Relaxed structures: Co(0001) on TiO2(001) (anatase structure)

The metal film is strained to fit the substrate, and the learned potential PET-MAD placed it. DFT then relaxed the substrate's upper half and the film's two nearest planes, with the rest of the film rigid.

The substrate's slab alone (48 O and 24 Ti atoms), relaxed in r2SCAN+rVV10:
72
Lattice="3.7757 7.5513 0 -7.5513 7.5513 0 0 0 26.9302" pbc="T T F"
O 0.001 1.686 5.5
O -3.775 5.462 5.5
O 0.001 5.462 5.5
O -3.775 9.238 5.5
O 0.001 9.238 5.5
O -3.775 13.013 5.5
Ti 0.001 0.037 6.056
Ti -3.775 3.813 6.056
Ti 0.001 3.813 6.056
Ti -3.775 7.588 6.056
Ti 0.001 7.588 6.056
Ti -3.775 11.364 6.056
O -1.887 3.582 6.418
O -5.663 7.357 6.418
O -1.887 7.357 6.418
O 1.888 7.357 6.418
O -5.663 11.133 6.418
O -1.887 11.133 6.418
O 0.001 0.092 7.98
O -3.775 3.867 7.98
O 0.001 3.867 7.98
O -3.775 7.643 7.98
O 0.001 7.643 7.98
O -3.775 11.419 7.98
Ti -1.887 3.743 8.373
Ti -5.662 7.518 8.373
Ti -1.887 7.518 8.373
Ti 1.889 7.518 8.373
Ti -5.662 11.294 8.373
Ti -1.887 11.294 8.373
O -1.888 1.888 8.784
O -5.663 5.663 8.784
O -1.888 5.663 8.784
O 1.888 5.664 8.784
O -5.663 9.439 8.784
O -1.888 9.439 8.784
O -1.888 3.776 10.367
O 1.888 3.776 10.367
O -5.663 7.551 10.367
O -1.888 7.551 10.367
O 1.888 7.551 10.367
O -1.888 11.327 10.367
Ti -1.888 5.63 10.777
Ti 1.888 5.63 10.777
Ti -5.663 9.406 10.777
Ti -1.888 9.406 10.777
Ti 1.888 9.406 10.777
Ti -1.888 13.181 10.777
O 0 1.979 11.169
O -3.775 5.755 11.169
O 0 5.755 11.169
O -3.776 9.531 11.169
O 0 9.531 11.169
O -3.775 13.306 11.169
O -1.887 5.468 12.731
O 1.888 5.468 12.731
O -5.663 9.244 12.731
O -1.887 9.244 12.731
O 1.888 9.244 12.731
O -1.887 13.02 12.731
Ti 0 1.923 13.093
Ti -3.775 5.699 13.093
Ti 0 5.699 13.093
Ti -3.775 9.474 13.093
Ti 0 9.474 13.093
Ti -3.775 13.25 13.093
O 0.001 3.572 13.649
O -3.775 7.348 13.649
O 0.001 7.348 13.649
O -3.775 11.124 13.649
O 0.001 11.124 13.649
O -3.775 14.899 13.649

The strained film alone (68 Co atoms), relaxed in r2SCAN+rVV10:
68
Lattice="3.7757 7.5513 0 -7.5513 7.5513 0 0 0 26.9302" pbc="T T F"
Co -0.71 1.496 15.868
Co 0.845 3.273 15.868
Co -1.598 3.717 15.868
Co -4.041 4.161 15.868
Co 2.4 5.049 15.868
Co -0.043 5.494 15.868
Co -2.486 5.938 15.868
Co -4.93 6.382 15.868
Co 1.511 7.27 15.868
Co -0.932 7.715 15.868
Co -3.375 8.159 15.868
Co -5.818 8.603 15.868
Co 0.623 9.491 15.868
Co -1.82 9.935 15.868
Co -4.263 10.38 15.868
Co -2.709 12.156 15.868
Co -3.597 14.378 15.868
Co -0.489 2.89 17.821
Co -2.933 3.334 17.821
Co 1.065 4.666 17.821
Co -1.378 5.111 17.821
Co -3.821 5.555 17.821
Co 2.62 6.443 17.821
Co 0.177 6.887 17.821
Co -2.266 7.332 17.821
Co -4.709 7.776 17.821
Co -7.152 8.22 17.821
Co 1.732 8.664 17.821
Co -0.712 9.108 17.821
Co -3.155 9.553 17.821
Co -5.598 9.997 17.821
Co -1.6 11.329 17.821
Co -4.043 11.773 17.821
Co -2.488 13.55 17.821
Co -0.713 1.485 19.887
Co 0.842 3.262 19.887
Co -1.601 3.706 19.887
Co -4.044 4.15 19.887
Co 2.397 5.038 19.887
Co -0.046 5.483 19.887
Co -2.489 5.927 19.887
Co -4.932 6.371 19.887
Co 1.508 7.259 19.887
Co -0.935 7.704 19.887
Co -3.378 8.148 19.887
Co -5.821 8.592 19.887
Co 0.62 9.48 19.887
Co -1.823 9.924 19.887
Co -4.266 10.369 19.887
Co -2.711 12.145 19.887
Co -3.6 14.366 19.887
Co -0.49 2.817 21.89
Co -2.933 3.262 21.89
Co 1.064 4.594 21.89
Co -1.379 5.038 21.89
Co -3.822 5.482 21.89
Co 2.619 6.371 21.89
Co 0.176 6.815 21.89
Co -2.267 7.259 21.89
Co -4.71 7.703 21.89
Co -7.153 8.148 21.89
Co 1.731 8.592 21.89
Co -0.712 9.036 21.89
Co -3.156 9.48 21.89
Co -5.599 9.924 21.89
Co -1.601 11.257 21.89
Co -4.044 11.701 21.89
Co -2.489 13.478 21.89
